Relaxed crystal structures

BaCu2GeO4 (I41/acd), relaxed in r2SCAN+U:
{"group": "I4_1/acd", "origin": 1, "cell": {"a": 6.933, "c": 21.364}, "sites": [["Ge", "8a", 0, 0, 0], ["Ba", "8b", 0, 0, 0.25], ["Cu", "16e", 0.25, 0.1373, 0.125], ["O", "32g", 0.1455, 0.1496, 0.0467]]}

BaCu2Ge2O7 (Pnma), relaxed in r2SCAN+U:
{"group": "Pnma", "cell": {"a": 7.064, "b": 13.399, "c": 7.056}, "sites": [["Ba", "4c", 0.9799, 0.25, 0.0512], ["Cu", "8d", 0.2829, 0.9952, 0.7034], ["Ge", "8d", -0.0085, 0.1303, 0.5268], ["O", "4c", 0.1024, 0.25, 0.5032], ["O", "8d", 0.8118, 0.1352, 0.3563], ["O", "8d", 0.9269, 0.1152, 0.7626], ["O", "8d", 0.1776, 0.0479, 0.4654]]}

BiCuO2 (Pbca), relaxed in r2SCAN+U:
{"group": "Pbca", "cell": {"a": 8.291, "b": 5.855, "c": 11.964}, "sites": [["Bi", "8c", 0.3656, 0.2452, 0.2185], ["Cu", "8c", 0.1978, 0.0818, -0.0247], ["O", "8c", 0.1747, 0.0906, 0.1271], ["O", "8c", 0.7881, 0.9362, 0.1769]]}

CuMoO4 (P21/c), relaxed in r2SCAN+U:
{"group": "P2_1/a", "cell": {"a": 7.845, "b": 10.728, "c": 9.195, "beta": 85.96}, "sites": [["Cu", "4e", -0.0162, 0.2295, -0.0213], ["Mo", "4e", 0.1936, 0.5159, 0.0622], ["Cu", "4e", 0.1821, 0.4921, 0.4942], ["Mo", "4e", 1.0061, 0.2188, 0.5612], ["O", "4e", 0.2328, 0.1708, -0.0029], ["O", "4e", 0.0385, 0.3979, -0.019], ["O", "4e", 0.3709, 0.4214, 0.0117], ["O", "4e", 0.142, 0.1083, 0.4702], ["O", "4e", -0.0083, 0.3771, 0.4835], ["O", "4e", 0.2969, 0.3398, 0.5433], ["O", "4e", 0.4667, 0.7195, 0.2554], ["O", "4e", 0.1747, 0.5124, 0.2492]]}

Cu2V2O7 (Pnma), relaxed in r2SCAN+U:
{"group": "Pnma", "cell": {"a": 7.563, "b": 13.782, "c": 6.023}, "sites": [["Cu", "8d", 0.3463, 0.9567, 0.6113], ["V", "8d", 0.0305, 0.1294, 0.5933], ["O", "4c", 0.1015, 0.25, 0.6492], ["O", "8d", 0.8344, 0.1329, 0.4727], ["O", "8d", 0.0154, 0.06, 0.8334], ["O", "8d", 0.1774, 0.0723, 0.4243]]}

KBaCuO3 (Pbca), relaxed in r2SCAN+U:
{"group": "Pbca", "cell": {"a": 8.488, "b": 6.288, "c": 16.254}, "sites": [["K", "8c", 0.6451, -0.0398, 0.0524], ["Ba", "8c", 0.1393, 0.6933, 0.2399], ["Cu", "8c", 0.9989, -0.0291, 0.085], ["O", "8c", 0.0849, 0.1536, 1.008], ["O", "8c", 0.1044, 0.089, 0.1708], ["O", "8c", 0.8767, 0.8108, 0.1562]]}

CuMoO4 (C2/c), relaxed in r2SCAN+U:
{"group": "I2/c", "cell": {"a": 6.348, "b": 15.593, "c": 16.763, "beta": 112.75}, "sites": [["Mo", "8f", 0.0123, 0.1617, 0.1181], ["Cu", "8f", 0.0972, 0.161, 0.6084], ["Cu", "8f", 0.5275, 0.1081, 0.1605], ["Mo", "8f", 0.621, 0.1164, 0.659], ["O", "8f", 0.0204, 0.1571, 0.0148], ["O", "8f", 0.4981, -0.0142, 0.1488], ["O", "8f", 0.7718, 0.1073, 0.1199], ["O", "8f", 0.8097, 0.1188, 0.6054], ["O", "8f", -0.0014, 0.2688, 0.1486], ["O", "8f", -0.1019, 0.3065, 0.6099], ["O", "8f", 0.2622, 0.1097, 0.1933], ["O", "8f", 0.2325, 0.1431, 0.731]]}

CuMoO4 (P21/c), relaxed in r2SCAN+U:
{"group": "P2_1/c", "cell": {"a": 6.63, "b": 9.618, "c": 10.748, "beta": 95.31}, "sites": [["Cu", "4e", 0.0967, 0.2006, 0.037], ["Cu", "4e", 0.4004, 0.0632, 0.6499], ["Mo", "4e", 0.1001, 0.027, 0.3168], ["Mo", "4e", 0.4286, 0.7185, 0.5491], ["O", "4e", 0.0771, 0.1905, 0.3864], ["O", "4e", 0.1117, 0.0794, 0.656], ["O", "4e", 0.1206, 0.0534, 0.1577], ["O", "4e", 0.1896, 0.6693, 0.4772], ["O", "4e", 0.3189, 0.5608, 0.8862], ["O", "4e", 0.3838, 0.2479, 0.5651], ["O", "4e", 0.4023, 0.6403, 0.1506], ["O", "4e", 0.4743, 0.085, 0.8557]]}

CuWO4 (P21/c), relaxed in r2SCAN+U:
{"group": "P2_1/c", "cell": {"a": 6.639, "b": 9.664, "c": 11.152, "beta": 94.66}, "sites": [["Cu", "4e", 0.0962, 0.2075, 0.04], ["Cu", "4e", 0.4083, 0.0781, 0.6688], ["W", "4e", 0.0953, 0.0184, 0.3136], ["W", "4e", 0.426, 0.7245, 0.5461], ["O", "4e", 0.0788, 0.1659, 0.4058], ["O", "4e", 0.1205, 0.0909, 0.6758], ["O", "4e", 0.1175, 0.0716, 0.1647], ["O", "4e", 0.1856, 0.6662, 0.4847], ["O", "4e", 0.3112, 0.5828, 0.8647], ["O", "4e", 0.386, 0.2525, 0.5653], ["O", "4e", 0.4002, 0.6254, 0.1333], ["O", "4e", 0.4743, 0.0975, 0.8535]]}

CuMoO4 (C2/m), relaxed in r2SCAN+U:
{"group": "C2/m", "cell": {"a": 10.014, "b": 8.923, "c": 7.564, "beta": 106.14}, "sites": [["Cu", "4g", 0.5, 0.1739, 0], ["Cu", "4i", 0.7897, 0.5, 0.6301], ["Mo", "4h", 0.5, 0.2476, 0.5], ["Mo", "4i", 0.7248, 0.5, 0.0884], ["O", "8j", 0.5589, 0.1474, 0.331], ["O", "4i", 0.8712, 0.5, 0.9852], ["O", "8j", 0.6313, 0.3346, 1.016], ["O", "4i", 0.2824, 0, 0.3266], ["O", "8j", 0.6427, 0.3554, 0.6199]]}
